Relaxed point defects in MgLi2Ga4Te8 (P1)

Each is one defect in a periodic cell, named by the atoms that it adds and removes. Nearby atoms may have rearranged, and its site needn't be the most stable one. Unless it was free, the lattice is the bulk crystal's, which may come from another functional.

One Te vacancy (Ga16Li8Mg4Te31, charge +2), relaxed in r2SCAN:
59
Lattice="0.0027 12.5899 0.0036 -12.5985 -0.0027 -0.0012 6.299 -6.2902 11.8377" pbc="T T T"
Ga -3.164 3.113 0.028
Li -6.226 6.347 0.017
Li -6.221 0.074 0.061
Te -11.035 1.725 1.484
Te -7.825 4.658 1.494
Te -11.026 7.974 1.497
Te -7.962 10.961 1.482
Te -4.572 1.608 1.629
Te -1.737 4.715 1.582
Te -4.572 7.945 1.56
Te -1.704 10.991 1.566
Ga -5.886 9.899 2.504
Ga -6.25 3.096 2.936
Li -9.652 6.08 2.879
Li -9.495 0.057 3.012
Ga -0.116 3.179 2.951
Ga -0.088 9.477 2.958
Te -1.582 1.417 4.253
Te -4.768 4.887 4.296
Te -1.564 7.717 4.265
Te 1.44 -1.58 4.421
Te -4.722 -1.397 4.372
Te -7.771 1.591 4.436
Te 1.404 4.636 4.515
Mg -3.159 3.102 5.834
Ga -0.035 0.039 5.88
Li 3.152 3.1 5.945
Ga -0.028 6.34 5.897
Mg -3.209 9.329 5.856
Ga -6.328 0.033 5.955
Li 3.033 -2.911 6.135
Ga -5.972 5.791 6.38
Te -1.606 -1.49 7.391
Te 1.578 1.417 7.406
Te -1.596 4.856 7.437
Te 1.623 7.736 7.369
Te -7.674 -1.558 7.506
Te -4.836 1.584 7.492
Te -7.876 4.657 7.555
Te -4.887 7.816 7.583
Li 0.043 -3.164 8.855
Ga 3.214 -0.081 8.852
Ga -3.227 0.024 8.858
Li 0.031 3.135 8.864
Ga 3.192 6.299 8.943
Ga -3.17 6.333 8.983
Te 4.682 -4.564 10.227
Te -4.704 -1.707 10.195
Te 4.709 1.673 10.172
Te -4.702 4.599 10.236
Te -1.662 1.541 10.332
Te -1.641 -4.695 10.399
Te 1.683 -1.577 10.369
Te 1.681 4.716 10.385
Ga -3.139 -3.06 11.816
Mg 6.23 -0.051 11.765
Ga -3.148 3.126 11.757
Ga 3.236 3.118 11.785
Mg 6.241 6.291 11.788

One Te vacancy (Ga16Li8Mg4Te31, charge -2), relaxed in r2SCAN:
59
Lattice="0.0027 12.5899 0.0036 -12.5985 -0.0027 -0.0012 6.299 -6.2902 11.8377" pbc="T T T"
Ga -9.44 3.117 0.004
Li -6.236 6.287 0.004
Ga -3.113 9.343 0.069
Li -6.053 0.091 0.175
Mg -0.67 5.47 0.304
Te -11.152 7.85 1.425
Te -4.369 1.92 1.45
Te -7.871 4.627 1.489
Te -7.884 10.847 1.472
Te -11.022 1.719 1.558
Te -4.614 7.853 1.617
Te -1.666 10.969 1.599
Ga -0.137 3.756 2.601
Ga -6.144 3.138 2.858
Li -9.451 -0.055 2.966
Li -9.449 6.317 2.997
Ga -6.268 9.364 2.964
Ga -0.019 9.433 2.951
Te -1.482 1.683 4.122
Te -4.789 -1.459 4.264
Te -7.69 1.563 4.34
Te -4.754 4.854 4.344
Te -1.504 7.686 4.291
Te 1.436 -1.591 4.495
Te 1.591 4.715 4.523
Te -7.758 7.857 4.52
Ga -0.061 0.212 5.768
Mg -3.173 3.079 5.829
Mg -3.2 9.385 5.791
Ga -6.315 -0.037 5.917
Li -9.261 3.171 5.911
Ga 0.111 6.309 5.904
Li 3.192 -3.113 6.036
Ga -6.273 6.238 6.005
Te -1.683 -1.361 7.324
Te 1.598 1.571 7.32
Te -1.557 4.82 7.418
Te -7.776 -1.488 7.516
Te -4.884 1.564 7.488
Te 1.593 7.753 7.488
Te -4.793 7.85 7.522
Te -7.712 4.709 7.559
Li -0.109 -3.131 8.768
Ga 3.088 0.005 8.842
Ga -3.339 0.005 8.931
Li 0.011 3.111 8.922
Ga 3.262 6.246 8.93
Ga -3.161 6.32 8.927
Te 4.672 -4.616 10.248
Te 1.548 -1.572 10.194
Te -4.702 4.611 10.239
Te -4.773 -1.74 10.336
Te -1.603 -4.754 10.4
Te -1.73 1.517 10.366
Te 1.727 4.662 10.405
Te 4.671 1.408 10.47
Mg 6.262 -6.253 11.803
Ga 3.492 -2.588 11.833
Ga -3.221 3.107 11.838

One Te vacancy (Ga16Li8Mg4Te31, charge +1, atomic moments summing to 0.5 μB), relaxed in r2SCAN:
59
Lattice="0.0027 12.5899 0.0036 -12.5985 -0.0027 -0.0012 6.299 -6.2902 11.8377" pbc="T T T"
Ga -3.167 3.092 0.012
Li -6.238 6.356 0.018
Li -6.281 0.041 0.123
Te -11.046 1.723 1.45
Te -7.823 4.657 1.492
Te -11.019 7.964 1.5
Te -8 10.929 1.54
Te -1.682 10.99 1.542
Te -4.578 1.581 1.593
Te -1.739 4.693 1.572
Te -4.569 7.944 1.559
Ga -5.864 9.919 2.489
Ga -6.189 3.122 2.922
Ga -0.108 3.176 2.947
Li -9.596 6.106 2.914
Li -9.506 0.102 3.023
Ga -0.075 9.48 2.954
Te -4.791 4.934 4.21
Te -1.57 7.73 4.249
Te -1.578 1.434 4.268
Te 1.452 -1.572 4.425
Te -4.709 -1.39 4.375
Te -7.754 1.623 4.411
Te 1.41 4.652 4.498
Mg -3.211 3.195 5.757
Ga -0.039 0.037 5.884
Ga -6.334 0.057 5.937
Li 3.154 3.111 5.944
Ga -0.04 6.348 5.888
Mg -3.244 9.294 5.878
Li 3.033 -2.932 6.151
Ga -5.612 5.327 6.74
Te -1.625 -1.487 7.382
Te 1.581 1.418 7.4
Te -1.599 4.866 7.419
Te 1.55 7.774 7.39
Te -7.667 -1.547 7.493
Te -4.828 1.607 7.458
Te -7.988 4.666 7.56
Te -4.893 7.791 7.566
Ga -3.239 0.045 8.842
Li 0.005 -3.122 8.878
Ga 3.224 -0.076 8.851
Li 0.034 3.151 8.852
Ga 3.128 6.275 8.915
Ga -3.151 6.415 8.957
Te 4.64 -4.575 10.187
Te -4.708 -1.692 10.189
Te 4.717 1.657 10.19
Te -4.67 4.623 10.206
Te -1.663 1.555 10.321
Te -1.609 -4.686 10.439
Te 1.685 -1.564 10.371
Te 1.631 4.718 10.433
Ga -3.161 3.134 11.747
Mg 6.231 6.293 11.723
Ga -3.132 -3.043 11.807
Mg 6.23 -0.066 11.783
Ga 3.228 3.118 11.775

One Te vacancy (Ga16Li8Mg4Te31, charge -1, atomic moments summing to 0.6 μB), relaxed in r2SCAN:
59
Lattice="0.0027 12.5899 0.0036 -12.5985 -0.0027 -0.0012 6.299 -6.2902 11.8377" pbc="T T T"
Ga -2.877 3.441 0.009
Li -6.229 6.315 0.023
Ga -9.525 9.404 0.007
Ga -3.103 9.344 0.082
Li -6.104 0.051 0.162
Mg -0.55 5.54 0.286
Te -11.044 1.718 1.531
Te -4.393 1.836 1.529
Te -7.864 4.632 1.476
Te -11.145 7.863 1.455
Te -7.899 10.859 1.483
Te -4.616 7.872 1.623
Te -1.666 10.983 1.594
Ga -0.249 3.596 2.555
Ga -6.171 3.163 2.888
Li -9.453 -0.038 2.981
Li -9.448 6.308 3
Ga -6.272 9.38 2.97
Ga -0.03 9.45 2.965
Te -1.523 1.626 4.134
Te -4.789 -1.439 4.264
Te -4.743 4.868 4.33
Te -1.547 7.725 4.288
Te -7.71 1.591 4.356
Te 1.45 4.708 4.405
Te 1.447 -1.586 4.499
Te -7.76 7.858 4.514
Ga -0.026 0.206 5.789
Mg -3.184 3.093 5.838
Mg -3.202 9.43 5.823
Ga -6.305 -0.012 5.91
Li -9.328 3.234 5.867
Ga 0.051 6.323 5.874
Li 3.2 -3.112 6.026
Ga -6.267 6.252 5.993
Te 1.623 1.571 7.345
Te -1.637 -1.351 7.365
Te -1.552 4.819 7.417
Te 1.584 7.744 7.448
Te -7.748 -1.495 7.495
Te -4.885 1.576 7.497
Te -7.726 4.718 7.534
Te -4.792 7.849 7.525
Li -0.036 -3.122 8.828
Ga 3.172 0.017 8.831
Ga -3.318 0.032 8.93
Li 0.018 3.12 8.93
Ga 3.23 6.24 8.901
Ga -3.156 6.321 8.921
Te 4.713 -4.605 10.202
Te -4.694 4.599 10.218
Te -4.761 -1.74 10.314
Te 1.664 -1.541 10.283
Te -1.602 -4.749 10.401
Te -1.721 1.532 10.381
Te 1.743 4.667 10.413
Te 4.715 1.413 10.49
Ga -3.138 -3.162 11.832
Mg -6.322 6.295 11.783

One Li vacancy (Ga16Li7Mg4Te32, charge -1), relaxed in r2SCAN:
59
Lattice="0.0027 12.5899 0.0036 -12.5985 -0.0027 -0.0012 6.299 -6.2902 11.8377" pbc="T T T"
Ga -3.151 3.123 0.026
Ga -9.407 3.222 0.02
Mg -0.005 6.304 0.001
Ga -3.152 9.399 0.028
Ga -9.487 9.472 0.017
Li -6.226 0.031 0.064
Li -6.292 6.282 0.139
Te -11.035 1.681 1.489
Te -7.858 10.911 1.486
Te -4.6 1.629 1.597
Te -7.984 4.673 1.628
Te -1.685 4.695 1.579
Te -10.931 7.931 1.6
Te -4.593 7.906 1.599
Te -1.676 10.98 1.575
Ga -6.273 3.149 2.913
Ga -0.027 9.453 2.94
Li -9.432 -0.017 2.985
Ga -0.024 3.222 2.999
Ga -6.28 9.367 2.976
Te -4.802 -1.46 4.305
Te -1.535 1.469 4.298
Te -4.773 4.839 4.314
Te 1.536 4.826 4.33
Te -7.82 7.748 4.326
Te -1.555 7.761 4.295
Te 1.473 -1.599 4.47
Te -7.757 1.585 4.454
Ga 0.029 6.312 5.846
Mg -3.211 9.42 5.847
Ga -6.315 -0.035 5.943
Ga 0.012 0.051 5.894
Mg -3.214 3.12 5.855
Li -9.411 3.251 5.917
Ga -6.331 6.289 5.903
Li -9.322 9.41 5.919
Te -1.577 -1.457 7.418
Te 1.602 1.49 7.397
Te -1.566 4.832 7.408
Te 1.584 7.764 7.389
Te -7.748 -1.553 7.512
Te -4.841 1.542 7.504
Te -7.733 4.762 7.506
Te -4.845 7.847 7.49
Ga 3.203 6.259 8.845
Li 0.026 -3.168 8.898
Ga -3.211 0.041 8.91
Ga 3.208 -0.037 8.868
Li 0.012 3.125 8.91
Ga -3.206 6.343 8.884
Te 4.658 -4.586 10.213
Te -4.695 -1.69 10.24
Te 4.686 1.687 10.244
Te -4.702 4.605 10.211
Te -1.675 -4.726 10.387
Te 1.671 -1.553 10.384
Te -1.681 1.563 10.403
Te 1.692 4.726 10.368
Mg 6.236 6.282 11.763

One Mg vacancy (Ga16Li8Mg3Te32, charge -1, atomic moments summing to 0.6 μB), relaxed in r2SCAN:
59
Lattice="0.0027 12.5899 0.0036 -12.5985 -0.0027 -0.0012 6.299 -6.2902 11.8377" pbc="T T T"
Ga -9.485 3.136 0.043
Ga -3.143 3.106 0.006
Ga -3.135 9.437 0.032
Li -6.235 0.032 0.069
Li -6.219 6.309 0.091
Te -11.184 1.624 1.316
Te -1.642 11.075 1.441
Te -7.875 4.604 1.511
Te -11.012 7.98 1.473
Te -7.869 10.899 1.482
Te -4.589 1.612 1.612
Te -1.711 4.713 1.583
Te -4.566 7.909 1.607
Li -9.519 0.052 2.867
Ga -0.007 3.162 2.878
Ga -6.245 9.406 2.925
Ga -0.083 9.534 2.87
Ga -6.252 3.101 2.959
Li -9.433 6.29 2.997
Te -4.751 -1.461 4.291
Te -1.539 1.471 4.27
Te -4.794 4.845 4.325
Te -1.532 7.774 4.269
Te 1.473 -1.586 4.414
Te -7.767 1.533 4.453
Te 1.474 4.689 4.45
Te -7.747 7.882 4.461
Ga 0.007 0.05 5.85
Mg -3.189 3.126 5.849
Ga 0.017 6.347 5.878
Mg -3.203 9.389 5.861
Li -9.391 -3.102 5.961
Ga -6.276 -0.056 5.956
Li -9.357 3.194 5.972
Ga -6.301 6.269 5.978
Te -1.577 -1.45 7.393
Te 1.604 1.457 7.38
Te -1.591 4.863 7.417
Te 1.598 7.778 7.409
Te -7.73 -1.585 7.544
Te -4.84 1.56 7.509
Te -7.747 4.768 7.536
Te -4.841 7.841 7.538
Li -0.001 -3.165 8.887
Ga -3.195 0.048 8.901
Ga 3.209 -0.049 8.868
Li 0.022 3.132 8.861
Ga 3.211 6.285 8.909
Ga -3.249 6.295 8.984
Te -4.671 -1.682 10.228
Te 4.665 1.704 10.21
Te 4.69 -4.785 10.447
Te -1.672 -4.722 10.39
Te 1.675 -1.579 10.363
Te -1.632 1.545 10.38
Te -4.751 4.68 10.351
Te 1.663 4.714 10.365
Ga -3.152 3.216 11.741
Mg 6.235 -0.025 11.766

One Ga vacancy (Ga15Li8Mg4Te32, charge -3), loosely relaxed in r2SCAN:
59
Lattice="0.0027 12.5899 0.0036 -12.5985 -0.0027 -0.0012 6.299 -6.2902 11.8377" pbc="T T T"
Mg -12.576 0.027 0.001
Li -6.255 0.122 0.012
Ga -3.158 3.117 0.032
Ga -3.162 9.403 0.028
Li -6.341 6.277 0.139
Te -7.892 4.433 1.318
Te -11.02 1.819 1.355
Te -11.014 7.957 1.501
Te -7.873 10.943 1.509
Te -4.543 1.619 1.639
Te -1.704 4.7 1.581
Te -4.626 7.915 1.59
Te -1.668 10.974 1.565
Ga -6.25 3.26 2.833
Li -9.297 6.128 2.84
Li -9.54 0.125 2.878
Ga -0.057 3.058 2.872
Ga -6.285 9.406 2.955
Ga -0.016 9.482 2.964
Te -4.804 -1.48 4.342
Te -1.585 1.416 4.317
Te -4.734 4.877 4.333
Te -1.532 7.79 4.322
Te -7.731 1.608 4.382
Te 1.455 4.684 4.379
Te 1.495 -1.562 4.454
Te -7.765 7.826 4.453
Mg -3.213 3.113 5.83
Ga -6.347 0.01 5.925
Ga -0.04 0.016 5.912
Li -9.377 3.182 5.908
Ga 0.026 6.29 5.863
Mg -3.205 9.429 5.93
Li -9.381 -3.13 5.964
Ga -6.236 6.285 5.975
Te 1.591 1.464 7.382
Te -1.549 4.782 7.37
Te 1.556 7.769 7.404
Te -7.744 -1.545 7.503
Te -1.604 -1.431 7.482
Te -4.874 1.595 7.459
Te -7.762 4.78 7.493
Te -4.783 7.815 7.566
Ga 3.173 -0.074 8.863
Li 0.05 3.154 8.879
Ga 3.206 6.288 8.869
Li -0.115 -3.295 9.023
Ga -3.334 0.078 8.974
Ga -3.051 6.331 8.993
Te 4.675 -4.594 10.229
Te 4.635 1.669 10.235
Te -4.702 4.594 10.213
Te -1.652 1.633 10.349
Te -4.51 -1.622 10.411
Te 1.644 -1.581 10.368
Te 1.689 4.742 10.378
Te -1.806 -4.728 10.538
Mg -6.325 -0.094 11.698
Ga -3.147 3.21 11.814

One Ga vacancy (Ga15Li8Mg4Te32, charge -2, atomic moments summing to 0.6 μB), relaxed in r2SCAN:
59
Lattice="0.0027 12.5899 0.0036 -12.5985 -0.0027 -0.0012 6.299 -6.2902 11.8377" pbc="T T T"
Mg 0.004 0.041 0.033
Li -6.286 0.143 0.015
Ga -3.163 3.115 0.027
Ga -3.155 9.404 0.044
Li -6.296 6.258 0.171
Te -7.865 4.392 1.31
Te -11.045 1.864 1.361
Te -10.999 7.946 1.49
Te -7.882 10.944 1.483
Te -4.563 1.61 1.62
Te -1.715 4.701 1.582
Te -4.615 7.915 1.607
Te -1.665 10.97 1.586
Li -9.316 6.104 2.844
Li -9.543 0.141 2.859
Ga -0.084 3.072 2.903
Ga -6.24 3.226 2.874
Ga -6.281 9.415 2.945
Ga -0.021 9.46 2.969
Te -4.802 -1.459 4.32
Te -1.599 1.435 4.346
Te -4.734 4.86 4.342
Te -1.53 7.759 4.316
Te 1.511 -1.568 4.437
Te -7.735 1.596 4.406
Te 1.442 4.679 4.4
Te -7.773 7.821 4.425
Ga -6.316 0.012 5.935
Ga -0.008 0.027 5.892
Mg -3.189 3.149 5.896
Li -9.379 3.187 5.913
Ga 0.031 6.3 5.887
Mg -3.208 9.422 5.88
Li -9.356 -3.132 5.976
Ga -6.271 6.264 5.952
Te -1.567 -1.462 7.439
Te 1.612 1.462 7.386
Te -1.548 4.843 7.45
Te 1.585 7.768 7.409
Te -7.695 -1.536 7.543
Te -4.855 1.583 7.5
Te -7.756 4.754 7.495
Te -4.831 7.84 7.509
Ga 3.201 -0.052 8.885
Ga -3.276 0.019 8.91
Li 0.026 3.107 8.907
Ga 3.204 6.259 8.868
Li -0.053 -3.248 8.981
Ga -3.104 6.442 8.992
Te -4.682 -1.758 10.148
Te 4.661 -4.613 10.234
Te -4.689 4.65 10.22
Te 4.668 1.677 10.261
Te 1.66 -1.564 10.369
Te -1.686 1.544 10.385
Te 1.679 4.73 10.385
Te -1.843 -4.548 10.534
Mg -6.3 -0.122 11.734
Ga -3.157 3.212 11.796

One interstitial Te atom (Ga16Li8Mg4Te33, charge -2), relaxed in r2SCAN:
61
Lattice="0.0027 12.5899 0.0036 -12.5985 -0.0027 -0.0012 6.299 -6.2902 11.8377" pbc="T T T"
Ga -3.167 3.185 0.018
Li -6.298 6.287 0.021
Li -6.282 0.151 0.063
Ga -9.576 3.318 0.124
Mg -0.172 -0.098 0.269
Te -1.308 9.927 0.521
Te -1.727 4.916 1.44
Te -10.859 7.971 1.528
Te -7.868 10.995 1.489
Te -4.559 1.629 1.585
Te -11.132 1.814 1.646
Te -7.825 4.617 1.573
Te -4.77 7.848 1.661
Te -0.991 -0.987 2.992
Ga -6.2 3.077 3.005
Ga -0.223 3.437 3.02
Li -9.362 6.276 3.032
Ga -6.348 9.449 2.996
Li -9.541 -0.087 3.116
Ga 0.552 9.521 3.414
Te -4.784 -1.449 4.292
Te -4.808 4.911 4.338
Te -1.34 7.83 4.337
Te -7.755 1.548 4.484
Te -1.762 2.019 4.484
Te 1.503 4.779 4.503
Te -7.813 7.886 4.533
Te 2.224 -1.907 4.977
Ga 0.062 -0.175 5.38
Mg -3.154 9.419 5.826
Ga -6.292 -0.07 5.982
Li 3.2 3.147 6.023
Ga -6.338 6.286 5.972
Ga 0.011 6.335 5.972
Mg -3.419 3.355 6.1
Li -9.025 9.094 6.549
Te 1.518 1.259 7.114
Te -1.627 -1.399 7.33
Te -1.63 4.936 7.526
Te -4.833 7.893 7.497
Te -4.925 1.55 7.606
Te -7.759 4.755 7.566
Te 1.526 7.702 7.607
Te -7.524 -1.616 7.698
Ga 3.021 -0.266 8.583
Li 0.002 2.982 8.614
Li -0.167 -3.131 8.85
Ga -3.212 0.01 8.888
Ga 3.149 6.158 8.998
Ga -3.209 6.462 8.998
Te 4.217 1.636 9.893
Te 1.578 -1.658 10.298
Te -1.641 1.593 10.315
Te -4.684 4.738 10.317
Te 1.362 4.711 10.268
Te 4.639 -4.716 10.375
Te -4.784 -1.504 10.386
Te -1.765 -4.57 10.506
Ga 2.662 2.93 11.613
Mg 6.059 0.458 11.697
Ga -3.089 3.23 11.794

One interstitial Te atom (Ga16Li8Mg4Te33, charge -1, atomic moments summing to 0.6 μB), relaxed in r2SCAN:
61
Lattice="0.0027 12.5899 0.0036 -12.5985 -0.0027 -0.0012 6.299 -6.2902 11.8377" pbc="T T T"
Ga -3.163 3.162 0.045
Li -6.302 6.288 0.038
Li -6.277 0.155 0.101
Ga -9.53 3.307 0.083
Mg -0.135 -0.073 0.196
Te -1.334 9.949 0.492
Te -1.726 4.87 1.5
Te -10.883 7.973 1.523
Te -7.866 10.979 1.501
Te -4.556 1.633 1.633
Te -11.09 1.797 1.598
Te -7.834 4.624 1.57
Te -4.758 7.839 1.67
Te -1.077 -1.048 2.843
Ga -6.218 3.095 3.011
Ga -0.138 3.397 2.991
Li -9.376 6.275 3.039
Ga -6.343 9.438 3
Li -9.507 -0.04 3.074
Ga 0.481 9.496 3.378
Te -4.792 -1.45 4.298
Te -4.822 4.922 4.348
Te -1.365 7.807 4.331
Te -1.672 1.901 4.45
Te -7.762 1.561 4.494
Te 1.517 4.754 4.518
Te -7.828 7.901 4.538
Te 2.068 -1.776 4.924
Ga -0.014 -0.118 5.534
Mg -3.174 9.405 5.814
Ga -6.296 -0.058 5.978
Li 3.213 3.145 6.049
Mg -3.373 3.318 6.046
Ga -6.349 6.301 6.002
Ga 0.019 6.329 5.965
Li -9.098 -3.383 6.482
Te 1.524 1.3 7.213
Te -1.636 -1.423 7.349
Te -1.626 4.924 7.498
Te -4.836 7.899 7.512
Te -4.911 1.566 7.58
Te -7.751 4.759 7.587
Te 1.541 7.714 7.575
Te -7.539 -1.597 7.697
Ga 3.035 -0.259 8.646
Li -0.014 3.02 8.669
Li -0.119 -3.135 8.86
Ga -3.22 0.042 8.89
Ga 3.156 6.181 8.988
Ga -3.206 6.449 8.98
Te 4.284 1.636 9.95
Te 1.592 -1.651 10.339
Te -4.759 -1.544 10.343
Te -1.643 1.588 10.333
Te -4.674 4.719 10.298
Te 1.367 4.744 10.277
Te 4.641 -4.692 10.361
Te -1.735 -4.595 10.477
Ga 2.621 2.925 11.608
Mg 6.093 0.332 11.713
Ga -3.09 3.23 11.798

One interstitial Li atom (Ga16Li9Mg4Te32, charge +1), relaxed in r2SCAN:
61
Lattice="0.0027 12.5899 0.0036 -12.5985 -0.0027 -0.0012 6.299 -6.2902 11.8377" pbc="T T T"
Ga -3.096 3.11 0.001
Li -6.188 6.313 0.119
Te -4.714 1.646 1.462
Te -11.003 1.666 1.52
Te -7.856 4.619 1.514
Te -11.007 7.945 1.511
Te -7.849 10.89 1.503
Te -1.572 10.917 1.488
Te -1.696 4.674 1.615
Te -4.529 7.883 1.65
Ga -6.262 9.342 2.93
Li -9.412 -0.042 3.008
Li -3.178 -0.01 2.955
Ga -6.258 3.124 2.991
Ga -0.003 3.209 2.967
Li -9.428 6.26 3.006
Ga -0.014 9.432 3.013
Te -4.753 4.842 4.308
Te -1.533 7.712 4.304
Te -4.837 -1.571 4.439
Te -1.467 1.548 4.444
Te 1.495 -1.61 4.484
Te -7.74 1.549 4.472
Te 1.517 4.69 4.498
Te -7.763 7.842 4.468
Mg -3.23 3.176 5.943
Ga 0.039 6.335 5.916
Mg -3.153 9.338 5.928
Li -9.34 -3.122 6.008
Ga -6.31 -0.014 6.022
Ga 0.049 -0.015 5.968
Li -9.34 3.158 6.009
Ga -6.292 6.239 5.954
Te 1.621 1.451 7.433
Te 1.625 7.755 7.425
Te -1.56 -1.492 7.462
Te -7.693 4.72 7.54
Te -1.545 4.849 7.457
Te -4.851 7.823 7.53
Te -7.71 -1.56 7.565
Te -4.825 1.546 7.552
Li 0.062 -3.188 8.943
Ga 3.23 -0.054 8.892
Ga -3.195 0.022 8.933
Li 0.023 3.101 8.914
Ga 3.24 6.228 8.86
Ga -3.205 6.331 8.908
Te 4.697 -4.603 10.208
Te -4.699 -1.718 10.228
Te 4.694 1.691 10.231
Te -4.671 4.564 10.21
Te -1.682 -4.738 10.391
Te 1.712 -1.569 10.402
Te -1.644 1.524 10.42
Te 1.707 4.708 10.369
Mg -6.282 6.293 11.72
Ga -3.135 -3.097 11.833
Mg 6.239 -0.045 11.786
Ga 3.13 3.068 11.836
Ga -3.13 3.168 11.825
Li 0.014 6.26 11.83

One interstitial Mg atom (Ga16Li8Mg5Te32, charge +2), loosely relaxed in r2SCAN:
61
Lattice="0.0027 12.5899 0.0036 -12.5985 -0.0027 -0.0012 6.299 -6.2902 11.8377" pbc="T T T"
Ga -9.429 3.196 -0.001
Li -6.181 6.31 0.124
Te -4.734 1.656 1.435
Te -10.995 1.664 1.528
Te -7.847 4.62 1.517
Te -11.015 7.95 1.503
Te -7.856 10.885 1.497
Te -1.555 10.913 1.454
Te -1.708 4.676 1.619
Te -4.512 7.879 1.653
Ga 0.017 3.232 2.94
Ga -6.286 9.312 2.888
Li -9.407 -0.044 3.007
Mg -3.171 0 2.953
Ga -6.279 3.144 3.03
Li -9.433 6.265 2.996
Ga -0.001 9.415 3.035
Te -4.748 4.852 4.308
Te -1.533 7.7 4.295
Te -4.851 -1.591 4.462
Te 1.495 -1.607 4.479
Te -7.746 1.546 4.48
Te -1.46 1.576 4.482
Te 1.522 4.685 4.501
Te -7.765 7.847 4.467
Ga 0.047 6.336 5.914
Mg -3.13 9.307 5.944
Li -9.33 -3.112 6.006
Ga 0.054 -0.058 6.001
Li -9.348 3.155 6.022
Mg -3.254 3.215 5.987
Ga -6.295 6.244 5.957
Ga -6.322 0.022 6.057
Te 1.614 1.438 7.433
Te 1.635 7.762 7.412
Te -1.571 -1.506 7.476
Te -7.688 4.716 7.537
Te -1.532 4.859 7.465
Te -4.857 7.825 7.535
Te -7.696 -1.562 7.573
Te -4.821 1.551 7.575
Ga 3.24 6.225 8.841
Li 0.07 -3.204 8.946
Ga 3.232 -0.06 8.89
Li 0.014 3.089 8.912
Ga -3.202 6.335 8.908
Ga -3.2 0.013 8.955
Te 4.704 -4.602 10.188
Te -4.706 -1.726 10.239
Te 4.689 1.699 10.219
Te -4.672 4.563 10.198
Te -1.683 -4.736 10.395
Te 1.713 -1.57 10.4
Te -1.641 1.516 10.427
Te 1.695 4.718 10.355
Mg -6.251 6.324 11.689
Ga 3.239 -3.164 11.808
Mg 6.229 -0.04 11.779
Ga 3.09 3.055 11.797
Ga -3.134 3.166 11.812
Li -0.012 6.235 11.813

One interstitial Mg atom (Ga16Li8Mg5Te32, charge +1, atomic moments summing to 0.6 μB), loosely relaxed in r2SCAN:
61
Lattice="0.0027 12.5899 0.0036 -12.5985 -0.0027 -0.0012 6.299 -6.2902 11.8377" pbc="T T T"
Ga -9.42 3.154 0.01
Li -6.299 12.548 0.013
Li -6.159 6.295 0.1
Te -4.702 1.697 1.438
Te -10.946 1.631 1.521
Te -7.837 4.614 1.507
Te -1.827 4.917 1.549
Te -11.01 7.958 1.506
Te -7.877 10.925 1.512
Te -1.543 10.91 1.457
Te -4.464 7.829 1.642
Ga -0.094 3.292 2.82
Ga -6.275 9.287 2.832
Li -9.434 -0.045 3.043
Mg -3.142 0.029 2.971
Ga -6.273 3.144 3.031
Li -9.424 6.263 3.009
Ga 0.009 9.417 3.053
Te -1.521 7.711 4.329
Te -4.841 -1.592 4.431
Te -4.753 4.828 4.352
Te 1.481 -1.617 4.521
Te -7.741 1.549 4.489
Te -1.432 1.554 4.499
Te 1.505 4.692 4.452
Te -7.745 7.839 4.464
Ga 0.082 6.312 5.905
Li -9.327 -3.132 5.999
Ga -6.301 0.007 6.039
Li -9.388 3.176 5.997
Mg -3.224 3.156 5.978
Ga -6.316 6.228 5.978
Mg -3.157 9.307 5.951
Ga -0.032 -0.105 6.051
Te 1.596 1.433 7.408
Te 1.653 7.744 7.423
Te -1.525 4.846 7.454
Te -4.861 7.811 7.542
Te -7.697 -1.56 7.557
Te -1.603 -1.603 7.566
Te -4.809 1.523 7.583
Te -7.708 4.703 7.564
Li 0.088 -3.254 8.942
Ga 3.234 -0.029 8.853
Li 0.025 3.076 8.92
Ga 3.241 6.225 8.884
Ga -3.188 6.323 8.901
Ga -3.201 -0.018 8.983
Te 4.699 -4.598 10.234
Te 4.706 1.748 10.151
Te -4.672 4.549 10.173
Te -4.715 -1.733 10.28
Te 1.698 -1.561 10.326
Te -1.664 -4.75 10.385
Te -1.65 1.516 10.445
Te 1.686 4.712 10.391
Mg 6.222 0.022 11.74
Mg -6.209 6.326 11.699
Ga 3.244 -3.06 11.809
Ga 3.117 3.035 11.793
Ga -3.137 3.194 11.822

One interstitial Ga atom (Ga17Li8Mg4Te32, charge +3), loosely relaxed in r2SCAN:
61
Lattice="0.0027 12.5899 0.0036 -12.5985 -0.0027 -0.0012 6.299 -6.2902 11.8377" pbc="T T T"
Li -6.162 6.298 0.11
Te -4.653 1.585 1.493
Te -10.982 1.658 1.523
Te -7.791 4.581 1.512
Te -11.062 7.996 1.514
Te -7.864 10.905 1.488
Te -1.625 10.974 1.496
Te -1.716 4.669 1.615
Te -4.503 7.878 1.645
Ga -6.289 9.316 2.828
Ga 0.014 3.22 2.896
Li -9.414 -0.046 3.012
Ga -3.16 -0.003 2.967
Li -9.422 6.264 2.991
Ga -6.263 3.132 3.083
Ga -0.028 9.427 3.088
Te -4.728 4.867 4.299
Te -1.558 7.683 4.293
Te -4.787 -1.522 4.413
Te -1.523 1.514 4.44
Te 1.49 -1.601 4.49
Te -7.747 1.535 4.488
Te 1.492 4.642 4.498
Te -7.732 7.899 4.471
Ga -6.283 6.261 5.948
Ga 0.036 6.319 5.904
Li -9.321 -3.092 6.023
Ga 0.033 -0.101 6.022
Li -9.359 3.139 6.031
Mg -3.279 3.222 5.995
Mg -3.103 9.314 5.95
Ga -6.3 0.075 6.082
Te 1.59 1.418 7.435
Te 1.641 7.749 7.376
Te -1.582 -1.516 7.514
Te -7.671 4.71 7.507
Te -1.542 4.851 7.463
Te -4.85 7.841 7.526
Te -7.659 -1.55 7.574
Te -4.818 1.578 7.615
Ga 3.251 6.217 8.8
Li 0.079 -3.235 8.932
Ga 3.234 -0.066 8.896
Li -0.013 3.069 8.923
Ga -3.208 6.337 8.912
Ga -3.208 0.016 8.985
Te 4.726 -4.608 10.141
Te 4.678 1.733 10.222
Te -4.694 4.569 10.207
Te -4.712 -1.724 10.264
Te 1.676 4.737 10.31
Te -1.673 -4.744 10.402
Te 1.724 -1.61 10.403
Te -1.657 1.511 10.463
Mg -6.251 6.356 11.685
Ga 3.296 -3.186 11.784
Ga -3.114 -3.094 11.835
Mg 6.217 -0.018 11.78
Ga 3.026 3.071 11.764
Ga -3.154 3.178 11.817
Li 0 6.222 11.816
